Relaxed structures from a DFT study of these cases:
- (cyclopentadienyl)trimethoxohafnium adsorbed on bare TiN(100)
- the reaction HfCp(OMe)3 → C8H13HfO3* + H* (by C-H scission, with the H going to the surface's N; HfCp(OMe)3 = (cyclopentadienyl)trimethoxohafnium) on bare TiN(100)
- the reaction HfCp(OMe)3 → Hf(C5H5)(OMe)2* + OMe* (HfCp(OMe)3 = (cyclopentadienyl)trimethoxohafnium) on bare TiN(100)

They can include metastable forms and reference structures, such as a clean host or a free molecule. Learned potentials proposed many of the starting structures, and made any amorphous part.

A slab (C8H14HfN52O3Ti52), relaxed in r2SCAN+rVV10 with the first 52 atoms held:
130
Lattice="10.77 0 0 0 10.77 0 0 0 27.5" pbc="T T F"
N 0 0 6
Ti 2.071 0.414 6
N 4.142 0.828 6
Ti 6.214 1.243 6
N 8.285 1.657 6
Ti 10.356 2.071 6
N 1.657 2.485 6
Ti 3.728 2.9 6
N 5.799 3.314 6
Ti 7.87 3.728 6
N 9.942 4.142 6
Ti 1.243 4.557 6
N 3.314 4.971 6
Ti 5.385 5.385 6
N 7.456 5.799 6
Ti 9.527 6.214 6
N 0.828 6.628 6
Ti 2.9 7.042 6
N 4.971 7.456 6
Ti 7.042 7.87 6
N 9.113 8.285 6
Ti 0.414 8.699 6
N 2.485 9.113 6
Ti 4.557 9.527 6
N 6.628 9.942 6
Ti 8.699 10.356 6
Ti 0 0 8.112
N 2.071 0.414 8.112
Ti 4.142 0.828 8.112
N 6.214 1.243 8.112
Ti 8.285 1.657 8.112
N 10.356 2.071 8.112
Ti 1.657 2.485 8.112
N 3.728 2.9 8.112
Ti 5.799 3.314 8.112
N 7.87 3.728 8.112
Ti 9.942 4.142 8.112
N 1.243 4.557 8.112
Ti 3.314 4.971 8.112
N 5.385 5.385 8.112
Ti 7.456 5.799 8.112
N 9.527 6.214 8.112
Ti 0.828 6.628 8.112
N 2.9 7.042 8.112
Ti 4.971 7.456 8.112
N 7.042 7.87 8.112
Ti 9.113 8.285 8.112
N 0.414 8.699 8.112
Ti 2.485 9.113 8.112
N 4.557 9.527 8.112
Ti 6.628 9.942 8.112
N 8.699 10.356 8.112
Ti 2.067 0.413 10.221
N 4.15 0.829 10.239
Ti 6.239 1.223 10.22
Ti 10.342 2.047 10.229
N 1.655 2.484 10.235
Ti 3.734 2.902 10.221
N 5.802 3.31 10.233
Ti 7.876 3.7 10.231
N 9.943 4.142 10.238
Ti 1.248 4.553 10.215
N 3.317 4.972 10.232
Ti 5.386 5.392 10.217
N 7.458 5.799 10.234
Ti 9.523 6.238 10.227
N 0.826 6.63 10.237
Ti 2.896 7.04 10.216
N 4.977 7.459 10.235
Ti 7.059 7.902 10.214
Ti 0.39 8.709 10.228
N 2.489 9.114 10.239
Ti 4.584 9.531 10.231
N 8.287 1.652 10.253
N 9.111 8.292 10.258
N 6.632 9.944 10.263
N 10.764 10.766 10.261
Ti 8.695 10.358 10.396
Ti 4.137 0.836 12.223
Ti 1.67 2.508 12.225
Ti 5.778 3.324 12.22
Ti 9.959 4.157 12.223
Ti 3.316 4.975 12.229
Ti 7.446 5.777 12.217
Ti 0.845 6.63 12.228
Ti 4.97 7.443 12.221
Ti 2.509 9.096 12.224
Ti 0.091 0.008 12.292
N 6.188 1.258 12.333
N 7.024 7.846 12.317
N 2.093 0.42 12.386
Ti 8.266 1.74 12.361
N 10.382 2.095 12.371
N 3.73 2.906 12.391
N 7.865 3.753 12.375
N 1.252 4.559 12.385
N 5.382 5.386 12.388
N 9.537 6.19 12.377
N 2.905 7.038 12.388
Ti 9.116 8.199 12.369
N 0.446 8.687 12.374
N 4.545 9.521 12.382
Ti 6.585 9.932 12.4
N 8.715 10.364 12.49
O 8.103 1.599 14.426
O 8.887 8.272 14.415
O 6.721 9.946 14.51
Hf 8.788 10.386 14.601
H 1.193 0.229 14.719
H 8.545 6.291 14.834
H 6.594 2.92 14.914
H 5.481 0.755 15.033
H 7.131 7.375 15.023
C 7.602 2.619 15.239
H 8.239 3.512 15.188
C 8.218 7.289 15.157
H 4.779 9.896 15.187
C 5.695 10.484 15.312
C 0.374 0.057 15.408
H 0.422 8.621 15.71
H 10.368 2.11 15.782
C 10.346 1.058 16.023
C 0.02 9.583 15.992
H 8.444 7.389 16.225
H 7.531 2.293 16.281
H 5.979 10.465 16.372
C 9.766 9.811 16.931
C 9.489 0.432 16.951
H 9.282 9.063 17.542
H 8.767 0.921 17.588

A slab (C8H14HfN52O3Ti52), relaxed in r2SCAN+rVV10 with the first 52 atoms held:
130
Lattice="10.77 0 0 0 10.77 0 0 0 27.5" pbc="T T F"
N 0 0 6
Ti 2.071 0.414 6
N 4.142 0.828 6
Ti 6.214 1.243 6
N 8.285 1.657 6
Ti 10.356 2.071 6
N 1.657 2.485 6
Ti 3.728 2.9 6
N 5.799 3.314 6
Ti 7.87 3.728 6
N 9.942 4.142 6
Ti 1.243 4.557 6
N 3.314 4.971 6
Ti 5.385 5.385 6
N 7.456 5.799 6
Ti 9.527 6.214 6
N 0.828 6.628 6
Ti 2.9 7.042 6
N 4.971 7.456 6
Ti 7.042 7.87 6
N 9.113 8.285 6
Ti 0.414 8.699 6
N 2.485 9.113 6
Ti 4.557 9.527 6
N 6.628 9.942 6
Ti 8.699 10.356 6
Ti 0 0 8.112
N 2.071 0.414 8.112
Ti 4.142 0.828 8.112
N 6.214 1.243 8.112
Ti 8.285 1.657 8.112
N 10.356 2.071 8.112
Ti 1.657 2.485 8.112
N 3.728 2.9 8.112
Ti 5.799 3.314 8.112
N 7.87 3.728 8.112
Ti 9.942 4.142 8.112
N 1.243 4.557 8.112
Ti 3.314 4.971 8.112
N 5.385 5.385 8.112
Ti 7.456 5.799 8.112
N 9.527 6.214 8.112
Ti 0.828 6.628 8.112
N 2.9 7.042 8.112
Ti 4.971 7.456 8.112
N 7.042 7.87 8.112
Ti 9.113 8.285 8.112
N 0.414 8.699 8.112
Ti 2.485 9.113 8.112
N 4.557 9.527 8.112
Ti 6.628 9.942 8.112
N 8.699 10.356 8.112
N 0.001 -0.001 10.236
Ti 2.072 0.41 10.22
N 4.142 0.832 10.24
Ti 6.214 1.24 10.217
N 8.284 1.658 10.233
Ti 10.353 2.078 10.22
N 1.656 2.493 10.238
Ti 3.724 2.928 10.232
N 5.796 3.32 10.235
Ti 7.863 3.729 10.218
N 9.944 4.146 10.233
Ti 1.26 4.585 10.218
Ti 5.354 5.401 10.216
N 7.456 5.8 10.234
Ti 9.554 6.219 10.227
Ti 7.017 7.866 10.227
N 9.113 8.286 10.238
Ti 0.438 8.684 10.226
Ti 4.546 9.503 10.228
N 6.625 9.941 10.237
Ti 8.702 10.36 10.215
N 3.311 4.975 10.264
N 0.835 6.631 10.256
N 4.965 7.454 10.256
N 2.489 9.105 10.263
Ti 2.901 7.036 10.395
Ti 10.747 0.013 12.225
Ti 4.158 0.85 12.225
Ti 8.282 1.66 12.229
Ti 1.65 2.478 12.221
Ti 5.812 3.311 12.221
Ti 9.933 4.121 12.22
Ti 7.479 5.789 12.217
Ti 9.1 8.302 12.223
Ti 6.627 9.96 12.227
N 1.227 4.532 12.325
N 5.41 5.367 12.321
Ti 2.474 9.199 12.296
N 2.066 0.434 12.386
N 6.217 1.248 12.389
N 10.351 2.073 12.391
N 3.733 2.888 12.383
N 7.869 3.725 12.389
Ti 3.317 4.929 12.407
N 9.502 6.209 12.375
Ti 0.744 6.612 12.368
Ti 5.056 7.463 12.367
N 7.067 7.881 12.374
N 0.39 8.725 12.368
N 4.569 9.56 12.371
N 8.697 10.365 12.386
N 2.897 7.055 12.484
O 0.878 6.455 14.416
O 4.993 7.264 14.416
O 3.291 5.078 14.499
Hf 2.879 7.143 14.599
H 2.251 10.306 14.757
H 0.517 4.489 14.93
H 9.87 5.573 14.943
H 6.976 7.026 14.896
H 5.988 5.539 14.961
C 0.172 5.506 15.165
C 5.99 6.62 15.159
H 2.669 3.272 15.294
H 4.419 3.541 15.295
C 3.447 4.036 15.426
C 2.418 9.476 15.433
H 0.364 8.682 15.772
H 4.62 9.525 15.761
C 1.412 8.67 16.03
C 3.658 9.116 16.025
H 0.313 5.673 16.239
H 5.834 6.772 16.234
H 3.387 4.416 16.453
C 3.422 8.079 16.949
C 2.03 7.803 16.952
H 1.534 7.071 17.571
H 4.163 7.592 17.564

A slab (C8H14HfN52O3Ti52), relaxed in r2SCAN+rVV10 with the first 52 atoms held:
130
Lattice="10.77 0 0 0 10.77 0 0 0 27.5" pbc="T T F"
N 0 0 6
Ti 2.071 0.414 6
N 4.142 0.828 6
Ti 6.214 1.243 6
N 8.285 1.657 6
Ti 10.356 2.071 6
N 1.657 2.485 6
Ti 3.728 2.9 6
N 5.799 3.314 6
Ti 7.87 3.728 6
N 9.942 4.142 6
Ti 1.243 4.557 6
N 3.314 4.971 6
Ti 5.385 5.385 6
N 7.456 5.799 6
Ti 9.527 6.214 6
N 0.828 6.628 6
Ti 2.9 7.042 6
N 4.971 7.456 6
Ti 7.042 7.87 6
N 9.113 8.285 6
Ti 0.414 8.699 6
N 2.485 9.113 6
Ti 4.557 9.527 6
N 6.628 9.942 6
Ti 8.699 10.356 6
Ti 0 0 8.112
N 2.071 0.414 8.112
Ti 4.142 0.828 8.112
N 6.214 1.243 8.112
Ti 8.285 1.657 8.112
N 10.356 2.071 8.112
Ti 1.657 2.485 8.112
N 3.728 2.9 8.112
Ti 5.799 3.314 8.112
N 7.87 3.728 8.112
Ti 9.942 4.142 8.112
N 1.243 4.557 8.112
Ti 3.314 4.971 8.112
N 5.385 5.385 8.112
Ti 7.456 5.799 8.112
N 9.527 6.214 8.112
Ti 0.828 6.628 8.112
N 2.9 7.042 8.112
Ti 4.971 7.456 8.112
N 7.042 7.87 8.112
Ti 9.113 8.285 8.112
N 0.414 8.699 8.112
Ti 2.485 9.113 8.112
N 4.557 9.527 8.112
Ti 6.628 9.942 8.112
N 8.699 10.356 8.112
N 0 0.011 10.25
Ti 2.057 0.428 10.219
N 4.143 0.827 10.234
Ti 6.226 1.245 10.229
N 8.295 1.664 10.249
Ti 3.7 2.895 10.229
N 5.798 3.312 10.238
Ti 7.894 3.722 10.216
Ti 1.226 4.531 10.237
N 3.308 4.967 10.241
Ti 5.386 5.385 10.218
N 7.455 5.797 10.23
Ti 9.533 6.189 10.23
N 0.828 6.624 10.243
Ti 2.899 7.034 10.217
N 4.969 7.454 10.234
Ti 7.039 7.874 10.216
N 9.114 8.284 10.235
Ti 0.412 8.711 10.23
N 2.483 9.114 10.238
Ti 4.555 9.524 10.219
N 6.63 9.943 10.232
Ti 8.707 10.374 10.219
N 1.656 2.482 10.253
N 9.941 4.142 10.253
Ti 10.371 2.093 10.374
Ti 4.167 0.808 12.221
Ti 5.788 3.319 12.221
Ti 3.315 4.984 12.232
Ti 7.429 5.808 12.218
Ti 0.838 6.64 12.233
Ti 4.968 7.456 12.23
Ti 9.104 8.274 12.218
Ti 2.494 9.107 12.226
Ti 6.627 9.925 12.221
N 2.094 0.384 12.335
Ti 8.249 1.651 12.263
N 7.836 3.735 12.332
Ti 0.002 10.734 12.264
N 6.218 1.238 12.402
Ti 1.731 2.469 12.351
N 3.753 2.901 12.361
Ti 9.906 4.207 12.35
N 1.253 4.577 12.375
N 5.379 5.386 12.39
N 9.516 6.239 12.361
N 2.901 7.042 12.386
N 7.037 7.869 12.387
N 0.412 8.7 12.402
N 4.559 9.52 12.387
N 8.69 10.343 12.353
N 10.358 2.075 12.644
O 1.804 2.232 14.425
O 9.646 4.181 14.423
H 7.85 0.747 14.585
H 10.102 10.019 14.589
Hf 10.609 2.456 14.903
H 3.769 2.553 14.942
H 9.203 6.123 14.945
H 3.21 0.863 15.043
H 7.842 4.974 15.017
C 2.924 1.913 15.213
C 8.92 5.098 15.204
C 9.864 0.053 15.276
C 8.681 0.839 15.275
H 0.822 5.498 15.549
H 2.297 4.529 15.611
C 1.363 4.75 16.152
H 2.691 2.051 16.273
H 9.118 4.928 16.266
C 10.624 0.416 16.415
C 8.72 1.682 16.412
O 0.6 3.601 16.37
H 0.813 0.004 16.691
H 7.969 2.408 16.687
C 9.91 1.408 17.119
H 1.629 5.216 17.108
H 10.26 1.936 17.991

A slab (C8H14HfN52O3Ti52), relaxed in r2SCAN+rVV10 with the first 52 atoms held:
130
Lattice="10.77 0 0 0 10.77 0 0 0 27.5" pbc="T T F"
N 0 0 6
Ti 2.071 0.414 6
N 4.142 0.828 6
Ti 6.214 1.243 6
N 8.285 1.657 6
Ti 10.356 2.071 6
N 1.657 2.485 6
Ti 3.728 2.9 6
N 5.799 3.314 6
Ti 7.87 3.728 6
N 9.942 4.142 6
Ti 1.243 4.557 6
N 3.314 4.971 6
Ti 5.385 5.385 6
N 7.456 5.799 6
Ti 9.527 6.214 6
N 0.828 6.628 6
Ti 2.9 7.042 6
N 4.971 7.456 6
Ti 7.042 7.87 6
N 9.113 8.285 6
Ti 0.414 8.699 6
N 2.485 9.113 6
Ti 4.557 9.527 6
N 6.628 9.942 6
Ti 8.699 10.356 6
Ti 0 0 8.112
N 2.071 0.414 8.112
Ti 4.142 0.828 8.112
N 6.214 1.243 8.112
Ti 8.285 1.657 8.112
N 10.356 2.071 8.112
Ti 1.657 2.485 8.112
N 3.728 2.9 8.112
Ti 5.799 3.314 8.112
N 7.87 3.728 8.112
Ti 9.942 4.142 8.112
N 1.243 4.557 8.112
Ti 3.314 4.971 8.112
N 5.385 5.385 8.112
Ti 7.456 5.799 8.112
N 9.527 6.214 8.112
Ti 0.828 6.628 8.112
N 2.9 7.042 8.112
Ti 4.971 7.456 8.112
N 7.042 7.87 8.112
Ti 9.113 8.285 8.112
N 0.414 8.699 8.112
Ti 2.485 9.113 8.112
N 4.557 9.527 8.112
Ti 6.628 9.942 8.112
N 8.699 10.356 8.112
Ti 2.055 0.383 10.224
N 4.137 0.826 10.232
Ti 6.217 1.242 10.221
N 8.286 1.655 10.23
Ti 10.36 2.047 10.229
N 1.657 2.485 10.235
Ti 3.73 2.893 10.216
N 5.798 3.313 10.234
Ti 7.869 3.729 10.221
N 9.942 4.141 10.228
Ti 1.237 4.585 10.226
N 3.311 4.974 10.237
Ti 5.38 5.383 10.215
N 7.457 5.801 10.238
Ti 9.542 6.231 10.216
Ti 2.874 7.06 10.23
N 4.965 7.456 10.238
Ti 7.045 7.871 10.219
Ti 4.529 9.524 10.231
N 6.626 9.94 10.241
Ti 8.724 10.352 10.219
N 0.824 6.636 10.255
N 9.121 8.289 10.27
N 2.484 9.111 10.258
N 0.002 10.761 10.256
Ti 0.429 8.7 10.385
Ti 4.148 0.844 12.22
Ti 8.269 1.656 12.222
Ti 1.667 2.499 12.214
Ti 5.798 3.314 12.229
Ti 9.93 4.133 12.214
Ti 3.328 4.968 12.224
Ti 7.446 5.787 12.228
Ti 4.981 7.446 12.227
Ti 6.615 9.947 12.227
N 2.08 0.438 12.346
N 9.5 6.196 12.333
Ti 0.841 6.569 12.348
Ti 9.042 8.272 12.28
N 8.669 10.362 12.348
Ti 10.761 0.056 12.35
N 6.209 1.244 12.394
N 10.353 2.088 12.361
N 3.73 2.901 12.388
N 7.866 3.727 12.39
N 1.249 4.54 12.36
N 5.385 5.38 12.386
N 2.916 7.026 12.366
N 7.035 7.866 12.398
Ti 2.527 9.116 12.368
N 4.572 9.53 12.362
N 0.396 8.693 12.602
O 0.631 6.629 14.456
O 2.497 9.218 14.515
O 10.65 10.687 14.465
H 10.026 5.092 14.564
H 2.95 0.437 14.848
H 8.82 0.828 14.759
H 10.238 1.901 14.807
Hf 0.544 8.713 14.81
H 4.333 10.074 14.838
H 0.955 4.641 14.875
C 0.203 5.418 15.029
C 9.871 0.91 15.086
C 3.291 10.206 15.144
H 0.004 5.51 16.096
H 9.882 0.825 16.172
H 3.227 10.129 16.23
H 9.329 7.071 16.683
H 9.004 9.71 16.7
C 10.107 7.795 16.872
C 9.936 9.196 16.876
H 0.641 0.072 17.228
H 1.169 6.561 17.227
C 0.695 7.526 17.162
C 0.422 9.788 17.161
C 1.356 8.75 17.338
H 2.402 8.861 17.575

A slab (C8H14HfN52O3Ti52), relaxed in r2SCAN+rVV10 with the first 52 atoms held:
130
Lattice="10.77 0 0 0 10.77 0 0 0 27.5" pbc="T T F"
N 0 0 6
Ti 2.071 0.414 6
N 4.142 0.828 6
Ti 6.214 1.243 6
N 8.285 1.657 6
Ti 10.356 2.071 6
N 1.657 2.485 6
Ti 3.728 2.9 6
N 5.799 3.314 6
Ti 7.87 3.728 6
N 9.942 4.142 6
Ti 1.243 4.557 6
N 3.314 4.971 6
Ti 5.385 5.385 6
N 7.456 5.799 6
Ti 9.527 6.214 6
N 0.828 6.628 6
Ti 2.9 7.042 6
N 4.971 7.456 6
Ti 7.042 7.87 6
N 9.113 8.285 6
Ti 0.414 8.699 6
N 2.485 9.113 6
Ti 4.557 9.527 6
N 6.628 9.942 6
Ti 8.699 10.356 6
Ti 0 0 8.112
N 2.071 0.414 8.112
Ti 4.142 0.828 8.112
N 6.214 1.243 8.112
Ti 8.285 1.657 8.112
N 10.356 2.071 8.112
Ti 1.657 2.485 8.112
N 3.728 2.9 8.112
Ti 5.799 3.314 8.112
N 7.87 3.728 8.112
Ti 9.942 4.142 8.112
N 1.243 4.557 8.112
Ti 3.314 4.971 8.112
N 5.385 5.385 8.112
Ti 7.456 5.799 8.112
N 9.527 6.214 8.112
Ti 0.828 6.628 8.112
N 2.9 7.042 8.112
Ti 4.971 7.456 8.112
N 7.042 7.87 8.112
Ti 9.113 8.285 8.112
N 0.414 8.699 8.112
Ti 2.485 9.113 8.112
N 4.557 9.527 8.112
Ti 6.628 9.942 8.112
N 8.699 10.356 8.112
N 0.001 -0.001 10.236
Ti 2.072 0.41 10.221
N 4.142 0.832 10.24
Ti 6.214 1.239 10.216
N 8.283 1.659 10.233
Ti 10.353 2.078 10.221
N 1.656 2.493 10.238
Ti 3.724 2.926 10.23
N 5.796 3.32 10.235
Ti 7.864 3.729 10.217
N 9.945 4.146 10.233
Ti 1.262 4.583 10.22
Ti 5.354 5.402 10.215
N 7.456 5.8 10.234
Ti 9.555 6.22 10.23
Ti 7.018 7.865 10.227
N 9.113 8.286 10.238
Ti 0.437 8.685 10.227
Ti 4.547 9.503 10.228
N 6.625 9.94 10.237
Ti 8.702 10.36 10.216
N 3.311 4.975 10.263
N 0.835 6.63 10.253
N 4.965 7.453 10.257
N 2.489 9.106 10.262
Ti 2.899 7.038 10.395
Ti 10.747 0.013 12.225
Ti 4.159 0.851 12.224
Ti 8.281 1.66 12.229
Ti 1.649 2.48 12.223
Ti 5.813 3.313 12.222
Ti 9.931 4.123 12.22
Ti 7.477 5.789 12.217
Ti 9.1 8.302 12.223
Ti 6.627 9.958 12.228
N 1.228 4.531 12.332
N 5.41 5.367 12.317
Ti 2.475 9.202 12.294
N 2.066 0.436 12.386
N 6.217 1.248 12.388
N 10.35 2.073 12.392
N 3.735 2.889 12.381
N 7.87 3.726 12.388
Ti 3.326 4.928 12.401
N 9.503 6.208 12.374
Ti 0.748 6.609 12.361
Ti 5.052 7.461 12.369
N 7.065 7.881 12.375
N 0.391 8.725 12.371
N 4.569 9.559 12.373
N 8.697 10.365 12.386
N 2.892 7.056 12.487
O 0.885 6.446 14.424
O 4.98 7.232 14.415
O 3.308 5.066 14.507
Hf 2.867 7.135 14.6
H 2.263 10.309 14.743
H 6.961 6.844 14.799
H 10.36 4.909 14.896
H 1.77 3.766 15.004
H 5.839 5.475 15.072
H 3.422 3.143 15.228
C 10.645 5.919 15.233
H 9.743 6.542 15.193
C 5.961 6.562 15.158
C 2.79 4.033 15.313
C 2.431 9.484 15.424
H 4.635 9.526 15.736
H 0.375 8.708 15.785
C 1.426 8.684 16.03
C 3.673 9.123 16.01
H 5.897 6.837 16.218
H 0.207 5.837 16.273
H 2.758 4.34 16.366
C 3.439 8.091 16.939
C 2.048 7.817 16.952
H 4.183 7.599 17.548
H 1.554 7.09 17.58

A slab (C8H14HfN52O3Ti52), relaxed in r2SCAN+rVV10 with the first 52 atoms held:
130
Lattice="10.77 0 0 0 10.77 0 0 0 27.5" pbc="T T F"
N 0 0 6
Ti 2.071 0.414 6
N 4.142 0.828 6
Ti 6.214 1.243 6
N 8.285 1.657 6
Ti 10.356 2.071 6
N 1.657 2.485 6
Ti 3.728 2.9 6
N 5.799 3.314 6
Ti 7.87 3.728 6
N 9.942 4.142 6
Ti 1.243 4.557 6
N 3.314 4.971 6
Ti 5.385 5.385 6
N 7.456 5.799 6
Ti 9.527 6.214 6
N 0.828 6.628 6
Ti 2.9 7.042 6
N 4.971 7.456 6
Ti 7.042 7.87 6
N 9.113 8.285 6
Ti 0.414 8.699 6
N 2.485 9.113 6
Ti 4.557 9.527 6
N 6.628 9.942 6
Ti 8.699 10.356 6
Ti 0 0 8.112
N 2.071 0.414 8.112
Ti 4.142 0.828 8.112
N 6.214 1.243 8.112
Ti 8.285 1.657 8.112
N 10.356 2.071 8.112
Ti 1.657 2.485 8.112
N 3.728 2.9 8.112
Ti 5.799 3.314 8.112
N 7.87 3.728 8.112
Ti 9.942 4.142 8.112
N 1.243 4.557 8.112
Ti 3.314 4.971 8.112
N 5.385 5.385 8.112
Ti 7.456 5.799 8.112
N 9.527 6.214 8.112
Ti 0.828 6.628 8.112
N 2.9 7.042 8.112
Ti 4.971 7.456 8.112
N 7.042 7.87 8.112
Ti 9.113 8.285 8.112
N 0.414 8.699 8.112
Ti 2.485 9.113 8.112
N 4.557 9.527 8.112
Ti 6.628 9.942 8.112
N 8.699 10.356 8.112
Ti 2.069 0.413 10.22
N 4.148 0.829 10.233
Ti 6.238 1.224 10.229
Ti 10.341 2.053 10.219
N 1.654 2.484 10.238
Ti 3.731 2.901 10.217
N 5.802 3.31 10.235
Ti 7.875 3.701 10.227
N 9.942 4.143 10.23
Ti 1.247 4.556 10.221
N 3.316 4.971 10.234
Ti 5.384 5.391 10.214
N 7.456 5.8 10.237
Ti 9.522 6.238 10.227
N 0.826 6.629 10.228
Ti 2.895 7.042 10.221
N 4.976 7.459 10.238
Ti 7.059 7.901 10.226
Ti 0.39 8.701 10.217
N 2.488 9.115 10.24
Ti 4.585 9.532 10.23
N 8.289 1.649 10.255
N 9.112 8.293 10.255
N 6.629 9.943 10.257
N 10.762 10.766 10.271
Ti 8.684 10.354 10.384
Ti 4.127 0.839 12.221
Ti 1.664 2.497 12.23
Ti 5.785 3.319 12.22
Ti 9.953 4.153 12.215
Ti 3.315 4.971 12.23
Ti 7.446 5.788 12.218
Ti 0.843 6.628 12.22
Ti 4.97 7.443 12.227
Ti 2.501 9.106 12.225
Ti 0.072 0.008 12.281
N 6.198 1.261 12.349
N 10.38 2.089 12.346
Ti 9.116 8.224 12.348
N 0.445 8.694 12.336
N 2.078 0.416 12.4
Ti 8.281 1.716 12.35
N 3.729 2.905 12.389
N 7.864 3.743 12.362
N 1.247 4.558 12.389
N 5.382 5.383 12.385
N 9.53 6.195 12.361
N 2.904 7.04 12.391
N 7.032 7.849 12.364
N 4.542 9.522 12.362
Ti 6.587 9.937 12.368
N 8.717 10.358 12.602
O 8.442 1.629 14.466
O 9.286 8.362 14.454
O 6.576 10.036 14.511
H 0.374 7.469 14.57
H 5.33 0.889 14.802
H 9.795 3.162 14.755
H 8.075 3.622 14.81
Hf 8.571 10.321 14.811
H 9.747 6.4 14.87
H 4.558 10.048 14.877
C 10.142 7.406 15.03
C 8.791 2.844 15.085
C 5.452 10.62 15.14
H 10.284 7.565 16.097
H 8.816 2.762 16.171
H 5.567 10.628 16.224
H 10.338 1.349 16.702
H 0.258 9.552 16.678
C 9.667 0.522 16.879
C 10.035 9.93 16.868
C 8.282 0.599 17.164
H 7.683 1.493 17.232
H 8.8 8.097 17.219
C 8.877 9.169 17.157
C 7.806 10.056 17.338
H 6.795 9.765 17.575

A slab (C8H14HfN52O3Ti52), relaxed in r2SCAN+rVV10 with the first 52 atoms held:
130
Lattice="10.77 0 0 0 10.77 0 0 0 27.5" pbc="T T F"
N 0 0 6
Ti 2.071 0.414 6
N 4.142 0.828 6
Ti 6.214 1.243 6
N 8.285 1.657 6
Ti 10.356 2.071 6
N 1.657 2.485 6
Ti 3.728 2.9 6
N 5.799 3.314 6
Ti 7.87 3.728 6
N 9.942 4.142 6
Ti 1.243 4.557 6
N 3.314 4.971 6
Ti 5.385 5.385 6
N 7.456 5.799 6
Ti 9.527 6.214 6
N 0.828 6.628 6
Ti 2.9 7.042 6
N 4.971 7.456 6
Ti 7.042 7.87 6
N 9.113 8.285 6
Ti 0.414 8.699 6
N 2.485 9.113 6
Ti 4.557 9.527 6
N 6.628 9.942 6
Ti 8.699 10.356 6
Ti 0 0 8.112
N 2.071 0.414 8.112
Ti 4.142 0.828 8.112
N 6.214 1.243 8.112
Ti 8.285 1.657 8.112
N 10.356 2.071 8.112
Ti 1.657 2.485 8.112
N 3.728 2.9 8.112
Ti 5.799 3.314 8.112
N 7.87 3.728 8.112
Ti 9.942 4.142 8.112
N 1.243 4.557 8.112
Ti 3.314 4.971 8.112
N 5.385 5.385 8.112
Ti 7.456 5.799 8.112
N 9.527 6.214 8.112
Ti 0.828 6.628 8.112
N 2.9 7.042 8.112
Ti 4.971 7.456 8.112
N 7.042 7.87 8.112
Ti 9.113 8.285 8.112
N 0.414 8.699 8.112
Ti 2.485 9.113 8.112
N 4.557 9.527 8.112
Ti 6.628 9.942 8.112
N 8.699 10.356 8.112
Ti 2.069 0.417 10.219
N 4.145 0.831 10.235
Ti 6.22 1.258 10.229
Ti 10.346 2.059 10.219
N 1.664 2.487 10.234
Ti 3.76 2.909 10.214
Ti 7.841 3.723 10.213
N 9.937 4.145 10.236
Ti 1.254 4.555 10.216
N 3.318 4.972 10.233
Ti 5.39 5.36 10.219
N 7.456 5.805 10.238
Ti 9.524 6.235 10.232
N 0.829 6.63 10.233
Ti 2.899 7.041 10.219
N 4.976 7.451 10.24
Ti 7.056 7.888 10.227
Ti 0.392 8.701 10.222
N 2.489 9.115 10.239
Ti 4.584 9.535 10.227
N 8.284 1.652 10.251
N 5.8 3.313 10.27
N 9.113 8.283 10.251
N 6.624 9.948 10.251
N 10.761 10.765 10.254
Ti 8.683 10.339 10.389
Ti 4.128 0.845 12.221
Ti 1.653 2.503 12.219
Ti 9.97 4.16 12.213
Ti 3.315 4.971 12.228
Ti 7.448 5.786 12.223
Ti 0.849 6.627 12.223
Ti 4.963 7.451 12.222
Ti 2.5 9.104 12.225
Ti 0.082 0.014 12.26
N 6.202 1.258 12.337
Ti 8.275 1.745 12.254
Ti 6.559 9.925 12.349
N 2.076 0.422 12.403
N 10.368 2.091 12.371
N 3.718 2.902 12.356
N 7.885 3.74 12.36
N 1.25 4.559 12.39
N 5.379 5.393 12.354
N 9.538 6.19 12.372
N 2.903 7.04 12.392
N 7.026 7.851 12.363
Ti 9.123 8.219 12.355
N 0.439 8.695 12.37
N 4.529 9.522 12.363
N 8.702 10.365 12.481
Ti 5.78 3.316 12.555
O 5.869 3.378 14.432
O 9.16 8.294 14.52
O 6.562 10.024 14.499
Hf 8.569 10.224 14.562
H 9.046 2.578 14.804
H 5.285 0.794 15.022
H 0.503 1.051 14.963
H 7.491 4.518 15.02
H 4.57 9.923 14.978
H 5.914 5.336 15.097
H 9.524 6.36 15.103
H 0.167 7.439 15.13
C 6.417 4.365 15.238
C 5.458 10.502 15.243
C 9.858 7.376 15.328
C 9.172 1.693 15.412
C 10.347 0.886 15.496
C 8.229 1.183 16.338
H 6.334 4.096 16.3
H 5.648 10.392 16.315
H 9.683 7.586 16.388
H 7.234 1.576 16.484
C 10.109 10.655 16.474
H 0.038 9.884 16.767
C 8.805 0.07 16.996
H 8.328 10.227 17.748
